Relaxed structures from a DFT study of gaseous Nb(vinyl)F4; name: tetrafluoro(vinyl)niobium

They can include metastable forms and fragments. An ion may have rearranged or come apart. Learned potentials proposed many of the starting structures.

The neutral form of Nb(vinyl)F4 (2 C, 4 F, 3 H and 1 Nb atoms, singlet), relaxed in ωB97X-D3(BJ):
10
pbc="F F F"
Nb 0.048 -0.163 1.28
C 0.117 0.514 -1.703
C -0.305 -0.362 -0.792
H -0.09 0.372 -2.762
H 0.679 1.402 -1.432
H -0.87 -1.237 -1.107
F -1.23 0.741 2.257
F -0.883 -1.78 1.435
F 1.591 -0.92 1.95
F 0.944 1.433 0.874

The cation of Nb(vinyl)F4 (2 C, 4 F, 3 H and 1 Nb atoms, charge +1, doublet), relaxed in ωB97X-D3(BJ):
10
pbc="F F F"
Nb -0.167 -0.116 1.4
C 0.439 0.46 -1.726
C -0.363 -0.316 -1.02
H 1.064 0.027 -2.514
H 0.565 1.524 -1.531
H -0.893 -1.234 -1.275
F -0.143 0.144 3.191
F -1.757 -0.971 1.306
F 1.294 -1.157 1.214
F -0.038 1.639 0.953

The anion of Nb(vinyl)F4 (2 C, 4 F, 3 H and 1 Nb atoms, charge -1, doublet), relaxed in ωB97X-D3(BJ):
10
pbc="F F F"
Nb -0.495 0.488 1.096
C 0.378 -0.832 -1.53
C 0.806 -0.066 -0.521
H -0.596 -1.315 -1.492
H 0.97 -1.01 -2.432
H 1.799 0.383 -0.622
F -2.007 1.466 0.485
F -1.571 -1.173 0.889
F 0.194 -0.118 2.764
F 0.521 2.179 1.364

The neutral form of Nb(vinyl)F3 (2 C, 3 F, 3 H and 1 Nb atoms, doublet), relaxed in ωB97X-D3(BJ):
9
pbc="F F F"
Nb 1.314 -0.015 0.555
C -1.308 0.071 -0.972
C -0.746 0.121 0.241
H -0.716 -0.03 -1.878
H -2.386 0.115 -1.11
H -1.402 0.218 1.109
F 1.574 1.283 1.87
F 1.899 -0.129 -1.213
F 1.772 -1.633 1.398

The cation of Nb(vinyl)F3 (2 C, 3 F, 3 H and 1 Nb atoms, charge +1, singlet), relaxed in ωB97X-D3(BJ):
9
pbc="F F F"
Nb -0.661 0.195 0.942
C 0.762 -0.523 -0.99
C 0.326 0.716 -0.735
H 1.382 -0.804 -1.838
H 0.53 -1.395 -0.35
H 0.529 1.597 -1.332
F -1.964 -0.99 0.528
F -1.414 1.68 1.627
F 0.51 -0.476 2.149

The anion of Nb(vinyl)F3 (2 C, 3 F, 3 H and 1 Nb atoms, charge -1, triplet), relaxed in ωB97X-D3(BJ):
9
pbc="F F F"
Nb 1.357 -0.079 0.594
C -1.369 0.095 -0.962
C -0.758 0.017 0.237
H -0.796 0.112 -1.889
H -2.455 0.145 -1.08
H -1.456 0.008 1.089
F 1.716 1.527 1.691
F 2.14 -0.032 -1.221
F 1.622 -1.794 1.542
